Relaxed structures from a DFT study of F at the coincidence interface of Ir(111) with Ti-terminated TiN(111)

They can include metastable forms and reference structures, such as a clean host or a free molecule. Learned potentials proposed many of the starting structures, and made any amorphous part.

A periodic cell (FIr95N39Ti52), relaxed in r2SCAN with the first 42 atoms held:
187
Lattice="10.8748 0 0 -5.4374 9.4178 0 5.4374 -3.1393 22.7769" pbc="T T T"
N 8.325 -2.415 18.509
N 11.258 -1.698 18.538
N 14.237 -1.001 18.509
N 6.295 -0.256 18.518
N 9.211 0.513 18.538
N 12.149 1.181 18.538
N 10.056 3.412 18.509
N 2.066 4.091 18.518
N 7.945 5.579 18.518
N -0.002 6.277 18.484
N 4.222 1.892 18.575
N 7.121 2.71 18.575
N 4.963 4.812 18.575
Ti 12.946 -2.128 19.702
Ti 5.066 -1.48 19.694
Ti 7.995 -0.733 19.702
Ti 10.873 -0.001 19.678
Ti 2.955 0.66 19.691
Ti 5.984 1.402 19.691
Ti 8.822 2.229 19.691
Ti 11.678 2.857 19.702
Ti 3.658 3.531 19.691
Ti 6.664 4.481 19.691
Ti 9.62 5.127 19.694
Ti 1.621 5.767 19.694
Ti 4.53 6.526 19.691
Ir 9.544 -0.803 21.832
Ir 12.232 -0.751 21.832
Ir 10.843 1.551 21.832
Ir -0.002 6.277 21.841
Ir 4.015 -0.765 21.875
Ir 6.721 -0.771 21.879
Ir 8.104 1.493 21.891
Ir 2.676 1.65 21.891
Ir 9.526 3.86 21.875
Ir 1.407 3.979 21.879
Ir 8.178 6.206 21.879
Ir 2.766 6.319 21.875
Ir 5.526 6.272 21.891
Ir 5.365 1.597 22.014
Ir 6.806 3.848 22.014
Ir 4.136 3.97 22.014
Ir -0.019 1.559 1.383
Ir 2.705 1.571 1.374
Ir 5.464 1.57 1.369
Ir 8.166 1.556 1.368
Ir -1.4 3.923 1.405
Ir 1.323 3.898 1.402
Ir 4.069 3.902 1.368
Ir 6.785 3.944 1.366
Ir 2.742 6.243 1.406
Ir -2.721 6.324 1.399
Ir 0.003 6.279 1.442
Ir 5.447 6.292 1.368
Ir 1.403 8.612 1.399
Ir 4.1 8.62 1.38
Ir -4.075 8.657 1.385
Ir -1.336 8.669 1.407
Ir 1.355 0.79 3.603
Ir 4.092 0.799 3.606
Ir 6.807 0.785 3.596
Ir 9.515 0.777 3.591
Ir -0.015 3.134 3.598
Ir 2.723 3.142 3.603
Ir 5.443 3.141 3.59
Ir 8.145 3.136 3.598
Ir -1.367 5.498 3.61
Ir 1.369 5.485 3.609
Ir 4.095 5.484 3.595
Ir 6.801 5.498 3.595
Ir 2.741 7.836 3.606
Ir 5.449 7.847 3.592
Ir -2.709 7.868 3.597
Ir 0.014 7.859 3.607
Ir 2.73 0.005 5.808
Ir 5.469 0.007 5.812
Ir 8.181 0.003 5.82
Ir 10.878 -0.001 5.823
Ir 1.363 2.343 5.806
Ir 4.086 2.352 5.813
Ir 6.81 2.363 5.82
Ir 9.519 2.357 5.811
Ir 0.001 4.706 5.802
Ir 2.725 4.705 5.82
Ir 5.435 4.718 5.819
Ir 8.148 4.723 5.812
Ir -1.351 7.076 5.807
Ir 1.383 7.064 5.811
Ir 4.08 7.066 5.828
Ir 6.792 7.078 5.813
Ir 4.127 -0.754 8.003
Ir 6.846 -0.778 8.024
Ir 12.259 -0.757 8.03
Ir 2.744 1.571 8.042
Ir 5.463 1.58 8.021
Ir 8.159 1.57 8.05
Ir 10.861 1.569 8.036
Ir 1.353 3.885 7.989
Ir 4.084 3.893 8.002
Ir 6.789 3.938 8.025
Ir 9.484 3.947 8.007
Ir 0.036 6.289 7.984
Ir 5.432 6.283 8.046
Ir 8.148 6.314 8.005
Ir 9.525 -0.81 8.079
Ir 2.733 6.263 8.092
Ir 1.267 5.389 10.179
Ir 4.116 5.401 10.23
Ir -1.355 5.577 10.178
Ir 0.089 7.813 10.169
Ir 1.339 0.808 10.338
Ir 4.182 0.761 10.308
Ir 6.889 0.768 10.293
Ir 9.53 0.762 10.318
Ir -0.085 3.127 10.296
Ir 2.685 3.116 10.301
Ir 8.144 3.205 10.3
Ir 6.793 5.558 10.328
Ir -2.642 7.927 10.303
Ir 5.545 7.871 10.329
Ir 5.445 3.132 10.355
F 2.919 7.227 11.608
Ti 7.787 -0.511 12.326
Ti 4.896 -1.414 12.495
Ti 10.832 -0.034 12.492
Ti 2.862 0.725 12.474
Ti 5.759 1.479 12.496
Ti 8.796 2.139 12.481
Ti 0.895 2.879 12.5
Ti 3.804 3.647 12.494
Ti 6.682 4.279 12.498
Ti 9.63 4.936 12.499
Ti 1.688 5.845 12.514
Ti 4.682 6.511 12.46
Ti 7.494 7.184 12.504
N 9.597 -1.197 13.646
N 12.525 -0.521 13.64
N 10.478 1.686 13.639
N 0.442 4.579 13.629
N 3.347 5.338 13.643
N -1.692 6.702 13.621
N 1.205 7.519 13.613
N 4.557 0.25 13.668
N 7.502 0.992 13.659
N 2.535 2.408 13.674
N 5.425 3.136 13.705
N 8.356 3.835 13.674
N 6.262 5.996 13.68
Ti 6.259 -0.236 14.829
Ti 2.092 4.106 14.847
Ti 7.926 5.533 14.847
Ti -0.025 6.269 14.831
Ti 2.928 7.035 14.841
Ti 11.291 -1.704 14.879
Ti 3.329 -0.978 14.855
Ti 9.2 0.488 14.862
Ti 12.134 1.187 14.862
Ti 4.174 1.924 14.865
Ti 7.105 2.647 14.853
Ti 10.054 3.372 14.852
Ti 5.004 4.823 14.865
N 12.956 -2.191 16.09
N 5.013 -1.453 16.072
N 7.933 -0.712 16.075
N 10.866 -0.005 16.085
N 2.926 0.707 16.099
N 5.852 1.448 16.11
N 8.784 2.176 16.095
N 11.721 2.89 16.087
N 3.759 3.616 16.11
N 6.679 4.341 16.113
N 9.619 5.063 16.079
N 1.665 5.8 16.07
N 4.579 6.52 16.093
Ti 6.683 -1.929 17.322
Ti 9.601 -1.202 17.311
Ti 12.54 -0.5 17.314
Ti 4.61 0.229 17.338
Ti 7.539 0.971 17.325
Ti 10.465 1.691 17.314
Ti 2.506 2.395 17.329
Ti 8.367 3.873 17.337
Ti 0.424 4.585 17.329
Ti 3.328 5.306 17.336
Ti 6.25 6.044 17.332
Ti 9.192 6.75 17.325
Ti 5.435 3.139 17.377

A periodic cell (FIr95N39Ti52), relaxed in r2SCAN with the first 42 atoms held:
187
Lattice="10.8748 0 0 -5.4374 9.4178 0 5.4374 -3.1393 22.7769" pbc="T T T"
N 8.325 -2.415 18.509
N 11.258 -1.698 18.538
N 14.237 -1.001 18.509
N 6.295 -0.256 18.518
N 9.211 0.513 18.538
N 12.149 1.181 18.538
N 10.056 3.412 18.509
N 2.066 4.091 18.518
N 7.945 5.579 18.518
N -0.002 6.277 18.484
N 4.222 1.892 18.575
N 7.121 2.71 18.575
N 4.963 4.812 18.575
Ti 12.946 -2.128 19.702
Ti 5.066 -1.48 19.694
Ti 7.995 -0.733 19.702
Ti 10.873 -0.001 19.678
Ti 2.955 0.66 19.691
Ti 5.984 1.402 19.691
Ti 8.822 2.229 19.691
Ti 11.678 2.857 19.702
Ti 3.658 3.531 19.691
Ti 6.664 4.481 19.691
Ti 9.62 5.127 19.694
Ti 1.621 5.767 19.694
Ti 4.53 6.526 19.691
Ir 9.544 -0.803 21.832
Ir 12.232 -0.751 21.832
Ir 10.843 1.551 21.832
Ir -0.002 6.277 21.841
Ir 4.015 -0.765 21.875
Ir 6.721 -0.771 21.879
Ir 8.104 1.493 21.891
Ir 2.676 1.65 21.891
Ir 9.526 3.86 21.875
Ir 1.407 3.979 21.879
Ir 8.178 6.206 21.879
Ir 2.766 6.319 21.875
Ir 5.526 6.272 21.891
Ir 5.365 1.597 22.014
Ir 6.806 3.848 22.014
Ir 4.136 3.97 22.014
Ir -0.023 1.556 1.379
Ir 2.703 1.568 1.37
Ir 5.459 1.57 1.373
Ir 8.163 1.555 1.371
Ir -1.403 3.922 1.405
Ir 1.32 3.896 1.399
Ir 4.065 3.901 1.369
Ir 6.781 3.943 1.369
Ir 2.74 6.241 1.405
Ir -2.724 6.324 1.4
Ir -0.001 6.277 1.441
Ir 5.444 6.291 1.37
Ir 1.4 8.611 1.402
Ir 4.098 8.617 1.379
Ir -4.08 8.656 1.381
Ir -1.341 8.668 1.409
Ir 1.352 0.791 3.59
Ir 4.077 0.797 3.605
Ir 6.806 0.778 3.606
Ir 9.512 0.776 3.59
Ir -0.021 3.13 3.599
Ir 2.715 3.137 3.593
Ir 5.438 3.14 3.6
Ir 8.14 3.133 3.596
Ir -1.371 5.495 3.61
Ir 1.361 5.479 3.609
Ir 4.089 5.481 3.598
Ir 6.795 5.497 3.594
Ir 2.736 7.834 3.598
Ir 5.444 7.847 3.599
Ir -2.72 7.866 3.6
Ir 0.008 7.854 3.607
Ir 2.715 0 5.82
Ir 5.454 0.008 5.804
Ir 8.177 -0.002 5.814
Ir 10.877 -0.007 5.827
Ir 1.356 2.335 5.813
Ir 4.081 2.347 5.814
Ir 6.799 2.36 5.811
Ir 9.514 2.351 5.817
Ir -0.009 4.698 5.803
Ir 2.717 4.69 5.812
Ir 5.429 4.714 5.823
Ir 8.137 4.723 5.813
Ir -1.367 7.075 5.801
Ir 1.371 7.059 5.8
Ir 4.083 7.061 5.823
Ir 6.779 7.075 5.821
Ir 4.122 -0.753 7.994
Ir 6.84 -0.781 7.998
Ir 2.736 1.568 8.035
Ir 5.459 1.581 8.027
Ir 8.145 1.579 8.03
Ir 1.337 3.886 8.005
Ir 4.079 3.902 8.024
Ir 6.773 3.93 8.009
Ir 9.476 3.943 8.008
Ir 2.736 6.24 8.014
Ir 0 6.274 7.966
Ir 8.122 6.329 8.008
Ir 9.536 -0.806 8.07
Ir 12.228 -0.776 8.107
Ir 10.85 1.549 8.054
Ir 5.424 6.28 8.093
Ir 1.298 5.448 10.175
Ir -1.379 5.566 10.177
Ir 0.073 7.824 10.184
Ir 6.867 0.746 10.299
Ir 1.342 0.831 10.324
Ir 4.134 0.776 10.293
Ir 9.523 0.773 10.327
Ir -0.093 3.141 10.303
Ir 2.663 3.092 10.332
Ir 5.437 3.151 10.339
Ir 8.124 3.199 10.319
Ir 3.993 5.418 10.296
Ir 6.822 5.509 10.25
Ir 2.73 7.756 10.271
Ir -2.608 7.904 10.262
F 5.741 7.766 11.574
Ti 4.906 -1.415 12.507
Ti 7.942 -0.672 12.49
Ti 10.844 0.097 12.453
Ti 2.87 0.714 12.485
Ti 5.807 1.472 12.482
Ti 8.785 2.14 12.495
Ti 0.911 2.902 12.497
Ti 3.816 3.629 12.501
Ti 6.68 4.3 12.489
Ti 9.649 4.929 12.496
Ti 1.767 5.872 12.498
Ti 4.554 6.478 12.454
Ti 7.54 7.16 12.462
N 9.601 -1.185 13.639
N 12.525 -0.526 13.635
N 10.485 1.707 13.647
N 0.469 4.601 13.624
N -1.676 6.7 13.61
N 1.22 7.519 13.613
N 4.58 0.249 13.661
N 7.506 0.997 13.671
N 2.546 2.404 13.68
N 5.438 3.131 13.698
N 8.361 3.839 13.67
N 3.357 5.31 13.681
N 6.248 6.013 13.658
Ti 11.274 -1.694 14.848
Ti 6.267 -0.234 14.84
Ti 2.109 4.11 14.846
Ti 7.948 5.537 14.845
Ti -0.008 6.276 14.811
Ti 3.336 -0.979 14.857
Ti 9.196 0.503 14.869
Ti 12.142 1.199 14.875
Ti 4.19 1.917 14.863
Ti 7.108 2.666 14.858
Ti 10.055 3.366 14.857
Ti 5.01 4.823 14.86
Ti 2.918 7.019 14.863
N 12.954 -2.187 16.081
N 5.016 -1.455 16.075
N 7.941 -0.713 16.083
N 10.872 -0.003 16.087
N 2.931 0.706 16.095
N 5.858 1.45 16.111
N 8.789 2.185 16.1
N 11.724 2.894 16.089
N 3.767 3.613 16.113
N 6.684 4.347 16.108
N 9.621 5.071 16.077
N 1.671 5.797 16.077
N 4.585 6.519 16.093
Ti 6.684 -1.928 17.324
Ti 9.608 -1.2 17.313
Ti 12.543 -0.503 17.313
Ti 4.607 0.229 17.338
Ti 7.543 0.974 17.327
Ti 10.468 1.693 17.315
Ti 2.507 2.392 17.33
Ti 8.365 3.877 17.339
Ti 0.426 4.588 17.323
Ti 3.334 5.305 17.341
Ti 6.254 6.044 17.327
Ti 9.195 6.752 17.327
Ti 5.435 3.139 17.377

A periodic cell (FIr96N39Ti52), relaxed in r2SCAN with the first 42 atoms held:
188
Lattice="10.8748 0 0 -5.4374 9.4178 0 5.4374 -3.1393 22.7769" pbc="T T T"
N 8.325 -2.415 18.509
N 11.258 -1.698 18.538
N 14.237 -1.001 18.509
N 6.295 -0.256 18.518
N 9.211 0.513 18.538
N 12.149 1.181 18.538
N 10.056 3.412 18.509
N 2.066 4.091 18.518
N 7.945 5.579 18.518
N -0.002 6.277 18.484
N 4.222 1.892 18.575
N 7.121 2.71 18.575
N 4.963 4.812 18.575
Ti 12.946 -2.128 19.702
Ti 5.066 -1.48 19.694
Ti 7.995 -0.733 19.702
Ti 10.873 -0.001 19.678
Ti 2.955 0.66 19.691
Ti 5.984 1.402 19.691
Ti 8.822 2.229 19.691
Ti 11.678 2.857 19.702
Ti 3.658 3.531 19.691
Ti 6.664 4.481 19.691
Ti 9.62 5.127 19.694
Ti 1.621 5.767 19.694
Ti 4.53 6.526 19.691
Ir 9.544 -0.803 21.832
Ir 12.232 -0.751 21.832
Ir 10.843 1.551 21.832
Ir -0.002 6.277 21.841
Ir 4.015 -0.765 21.875
Ir 6.721 -0.771 21.879
Ir 8.104 1.493 21.891
Ir 2.676 1.65 21.891
Ir 9.526 3.86 21.875
Ir 1.407 3.979 21.879
Ir 8.178 6.206 21.879
Ir 2.766 6.319 21.875
Ir 5.526 6.272 21.891
Ir 5.365 1.597 22.014
Ir 6.806 3.848 22.014
Ir 4.136 3.97 22.014
Ir -0.027 1.561 1.366
Ir 2.701 1.571 1.359
Ir 5.458 1.571 1.362
Ir 8.159 1.557 1.359
Ir -1.409 3.923 1.397
Ir 1.318 3.898 1.393
Ir 4.064 3.902 1.362
Ir 6.779 3.944 1.362
Ir 2.739 6.24 1.397
Ir -2.726 6.325 1.394
Ir -0.003 6.279 1.437
Ir 5.442 6.291 1.36
Ir 1.397 8.613 1.393
Ir 4.094 8.619 1.366
Ir -4.079 8.659 1.366
Ir -1.342 8.672 1.397
Ir 1.346 0.794 3.568
Ir 4.075 0.805 3.588
Ir 6.797 0.786 3.585
Ir 9.509 0.774 3.569
Ir -0.025 3.127 3.585
Ir 2.713 3.137 3.585
Ir 5.433 3.14 3.585
Ir 8.134 3.132 3.588
Ir -1.377 5.497 3.596
Ir 1.36 5.481 3.596
Ir 4.089 5.483 3.588
Ir 6.79 5.497 3.585
Ir 2.737 7.838 3.584
Ir -2.726 7.874 3.585
Ir 0.004 7.861 3.595
Ir 5.443 7.853 3.569
Ir 2.711 0.009 5.796
Ir 5.45 0.015 5.791
Ir 8.17 0.008 5.793
Ir 10.87 0.002 5.796
Ir 1.351 2.338 5.793
Ir 4.079 2.35 5.815
Ir 6.795 2.364 5.814
Ir 9.506 2.351 5.796
Ir -0.014 4.697 5.774
Ir 2.718 4.689 5.79
Ir 5.426 4.709 5.814
Ir 8.13 4.72 5.791
Ir -1.373 7.081 5.773
Ir 1.37 7.065 5.772
Ir 4.08 7.066 5.796
Ir 6.777 7.079 5.793
Ir -0.008 6.282 7.921
Ir 6.844 -0.773 7.966
Ir 9.527 -0.801 8.032
Ir 12.237 -0.758 8.033
Ir 4.089 -0.744 7.962
Ir 2.722 1.576 8.039
Ir 5.452 1.587 8.028
Ir 8.145 1.579 8.037
Ir 10.845 1.569 8.032
Ir 1.336 3.878 7.964
Ir 4.077 3.903 8.028
Ir 6.769 3.937 8.027
Ir 9.47 3.925 7.963
Ir 2.736 6.247 7.96
Ir 5.43 6.273 8.036
Ir 8.116 6.322 7.965
Ir -1.403 5.513 10.035
Ir 1.357 5.462 10.029
Ir 0.021 7.875 10.034
Ir 1.328 0.803 10.346
Ir 4.144 0.769 10.325
Ir 6.845 0.754 10.321
Ir 9.511 0.761 10.343
Ir 2.655 3.118 10.325
Ir 5.433 3.144 10.346
Ir -0.078 3.18 10.304
Ir 8.132 3.217 10.322
Ir 4.015 5.448 10.321
Ir 6.791 5.561 10.325
Ir 2.713 7.771 10.3
Ir -2.657 7.899 10.305
Ir 5.454 7.87 10.345
F 0.002 6.271 12.103
Ti 1.883 5.842 12.45
Ti 4.867 -1.304 12.456
Ti 7.926 -0.677 12.516
Ti 10.873 -0.007 12.509
Ti 2.862 0.739 12.493
Ti 5.807 1.478 12.503
Ti 8.796 2.104 12.491
Ti 0.888 2.881 12.517
Ti 3.816 3.638 12.502
Ti 6.685 4.285 12.504
Ti 9.565 4.855 12.453
Ti 4.651 6.557 12.492
Ti 7.494 7.195 12.515
N 6.705 -1.877 13.67
N 9.607 -1.19 13.657
N 12.531 -0.509 13.658
N 4.577 0.275 13.693
N 7.507 0.991 13.69
N 10.479 1.683 13.658
N 2.543 2.413 13.69
N 5.436 3.135 13.717
N 8.343 3.822 13.692
N 0.463 4.541 13.67
N 3.389 5.307 13.693
N 6.258 6.001 13.691
N 9.143 6.739 13.67
Ti -0.001 6.274 14.832
Ti 11.279 -1.696 14.878
Ti 3.323 -0.959 14.871
Ti 6.277 -0.22 14.879
Ti 9.204 0.491 14.876
Ti 12.134 1.194 14.877
Ti 4.186 1.922 14.872
Ti 7.112 2.662 14.871
Ti 10.035 3.354 14.87
Ti 2.108 4.086 14.879
Ti 5.009 4.825 14.872
Ti 7.923 5.542 14.878
Ti 2.947 7.012 14.869
N 12.957 -2.184 16.095
N 5.015 -1.456 16.076
N 7.942 -0.717 16.094
N 10.873 -0.003 16.102
N 2.93 0.714 16.111
N 5.854 1.449 16.122
N 8.786 2.177 16.111
N 11.72 2.892 16.094
N 3.765 3.618 16.123
N 6.688 4.343 16.122
N 9.622 5.068 16.076
N 1.669 5.796 16.076
N 4.59 6.516 16.111
Ti 6.685 -1.93 17.329
Ti 9.604 -1.199 17.323
Ti 12.544 -0.503 17.324
Ti 4.609 0.227 17.346
Ti 7.546 0.979 17.34
Ti 10.471 1.694 17.323
Ti 2.51 2.389 17.34
Ti 8.369 3.877 17.346
Ti 0.423 4.587 17.329
Ti 3.329 5.307 17.345
Ti 6.251 6.043 17.34
Ti 9.198 6.75 17.331
Ti 5.436 3.138 17.375

A periodic cell (FIr96N39Ti52), relaxed in r2SCAN with the first 42 atoms held:
188
Lattice="10.8748 0 0 -5.4374 9.4178 0 5.4374 -3.1393 22.7769" pbc="T T T"
N 8.325 -2.415 18.509
N 11.258 -1.698 18.538
N 14.237 -1.001 18.509
N 6.295 -0.256 18.518
N 9.211 0.513 18.538
N 12.149 1.181 18.538
N 10.056 3.412 18.509
N 2.066 4.091 18.518
N 7.945 5.579 18.518
N -0.002 6.277 18.484
N 4.222 1.892 18.575
N 7.121 2.71 18.575
N 4.963 4.812 18.575
Ti 12.946 -2.128 19.702
Ti 5.066 -1.48 19.694
Ti 7.995 -0.733 19.702
Ti 10.873 -0.001 19.678
Ti 2.955 0.66 19.691
Ti 5.984 1.402 19.691
Ti 8.822 2.229 19.691
Ti 11.678 2.857 19.702
Ti 3.658 3.531 19.691
Ti 6.664 4.481 19.691
Ti 9.62 5.127 19.694
Ti 1.621 5.767 19.694
Ti 4.53 6.526 19.691
Ir 9.544 -0.803 21.832
Ir 12.232 -0.751 21.832
Ir 10.843 1.551 21.832
Ir -0.002 6.277 21.841
Ir 4.015 -0.765 21.875
Ir 6.721 -0.771 21.879
Ir 8.104 1.493 21.891
Ir 2.676 1.65 21.891
Ir 9.526 3.86 21.875
Ir 1.407 3.979 21.879
Ir 8.178 6.206 21.879
Ir 2.766 6.319 21.875
Ir 5.526 6.272 21.891
Ir 5.365 1.597 22.014
Ir 6.806 3.848 22.014
Ir 4.136 3.97 22.014
Ir 8.139 1.559 1.349
Ir -0.046 1.56 1.369
Ir 2.679 1.571 1.362
Ir 5.437 1.572 1.357
Ir -1.427 3.927 1.392
Ir 1.299 3.899 1.394
Ir 4.044 3.903 1.362
Ir 6.758 3.945 1.355
Ir 2.717 6.24 1.403
Ir -2.746 6.326 1.393
Ir -0.022 6.279 1.437
Ir 5.421 6.291 1.365
Ir 1.376 8.613 1.392
Ir 4.073 8.619 1.371
Ir -4.104 8.658 1.375
Ir -1.364 8.671 1.399
Ir 1.312 0.799 3.579
Ir 4.044 0.806 3.582
Ir 6.766 0.785 3.577
Ir 9.466 0.784 3.567
Ir -0.062 3.135 3.583
Ir 2.676 3.14 3.588
Ir 5.401 3.141 3.581
Ir 8.104 3.127 3.57
Ir -1.409 5.493 3.597
Ir 1.325 5.481 3.603
Ir 4.051 5.483 3.591
Ir 6.757 5.493 3.584
Ir 2.695 7.837 3.589
Ir -2.757 7.871 3.585
Ir -0.029 7.859 3.598
Ir 5.402 7.851 3.582
Ir 2.665 0.016 5.782
Ir 5.405 0.012 5.784
Ir 8.119 0.007 5.798
Ir 10.815 0.007 5.791
Ir 1.301 2.352 5.801
Ir 4.033 2.357 5.802
Ir 6.757 2.362 5.797
Ir 9.46 2.359 5.799
Ir -0.058 4.702 5.794
Ir 2.665 4.692 5.807
Ir 5.377 4.71 5.807
Ir 8.091 4.715 5.79
Ir -1.418 7.074 5.776
Ir 1.315 7.059 5.792
Ir 4.021 7.061 5.804
Ir 6.726 7.075 5.781
Ir 4.061 -0.733 7.95
Ir 8.054 6.298 7.944
Ir 6.777 -0.787 7.984
Ir 9.458 -0.8 8.029
Ir 12.152 -0.754 7.968
Ir 2.662 1.591 8.015
Ir 5.412 1.595 7.989
Ir 8.091 1.58 8.037
Ir 10.791 1.577 8.023
Ir 1.274 3.902 8.014
Ir 4.015 3.913 8.024
Ir 6.72 3.933 8.01
Ir 9.415 3.938 8.003
Ir 2.648 6.236 8.008
Ir -0.075 6.281 7.964
Ir 5.347 6.265 8.024
Ir -2.821 7.868 9.996
Ir -0.036 7.848 10.14
Ir 4.055 0.836 10.171
Ir 1.193 5.466 10.2
Ir -1.484 5.594 10.192
Ir 6.767 0.746 10.301
Ir 1.275 0.799 10.349
Ir -0.158 3.142 10.301
Ir 2.604 3.105 10.349
Ir 8.063 3.2 10.309
Ir 3.936 5.446 10.304
Ir 6.678 5.542 10.302
Ir 2.659 7.782 10.285
Ir 9.44 0.754 10.355
Ir 5.378 3.146 10.351
Ir 5.389 7.874 10.363
F 3.256 -1.022 11.999
Ti 7.448 6.977 12.429
Ti 7.987 -0.658 12.51
Ti 10.94 -0.014 12.515
Ti 2.909 0.881 12.486
Ti 5.824 1.472 12.495
Ti 8.839 2.128 12.487
Ti 0.905 2.9 12.503
Ti 3.838 3.649 12.505
Ti 6.731 4.246 12.499
Ti 9.691 4.951 12.506
Ti 1.828 5.846 12.499
Ti 4.655 6.536 12.484
Ti 5.101 -1.482 12.573
N 0.505 4.596 13.643
N 9.638 -1.196 13.657
N 12.538 -0.495 13.702
N 4.619 0.239 13.672
N 7.541 0.998 13.675
N 10.511 1.691 13.653
N 2.553 2.443 13.71
N 5.463 3.134 13.714
N 8.404 3.826 13.673
N 3.4 5.313 13.696
N 6.269 5.986 13.695
N -1.633 6.686 13.659
N 1.316 7.496 13.652
Ti 11.288 -1.695 14.892
Ti 3.341 -0.975 14.869
Ti 6.308 -0.229 14.867
Ti 9.23 0.5 14.873
Ti 12.145 1.214 14.899
Ti 4.218 1.932 14.883
Ti 7.137 2.656 14.87
Ti 10.069 3.37 14.866
Ti 2.132 4.095 14.862
Ti 5.045 4.825 14.87
Ti 7.974 5.523 14.854
Ti 0.047 6.252 14.854
Ti 2.942 7.017 14.858
N 12.971 -2.192 16.087
N 5.032 -1.457 16.079
N 7.962 -0.713 16.098
N 10.887 -0.003 16.099
N 2.947 0.708 16.102
N 5.874 1.449 16.115
N 8.805 2.181 16.105
N 11.736 2.899 16.102
N 3.782 3.613 16.124
N 6.703 4.34 16.119
N 9.638 5.065 16.084
N 1.693 5.797 16.094
N 4.608 6.514 16.111
Ti 6.692 -1.926 17.335
Ti 9.614 -1.201 17.322
Ti 12.553 -0.502 17.321
Ti 4.618 0.226 17.343
Ti 7.548 0.977 17.335
Ti 10.474 1.691 17.322
Ti 2.517 2.388 17.338
Ti 8.371 3.876 17.346
Ti 0.433 4.583 17.332
Ti 3.34 5.309 17.343
Ti 6.269 6.042 17.335
Ti 9.204 6.751 17.331
Ti 5.442 3.137 17.381
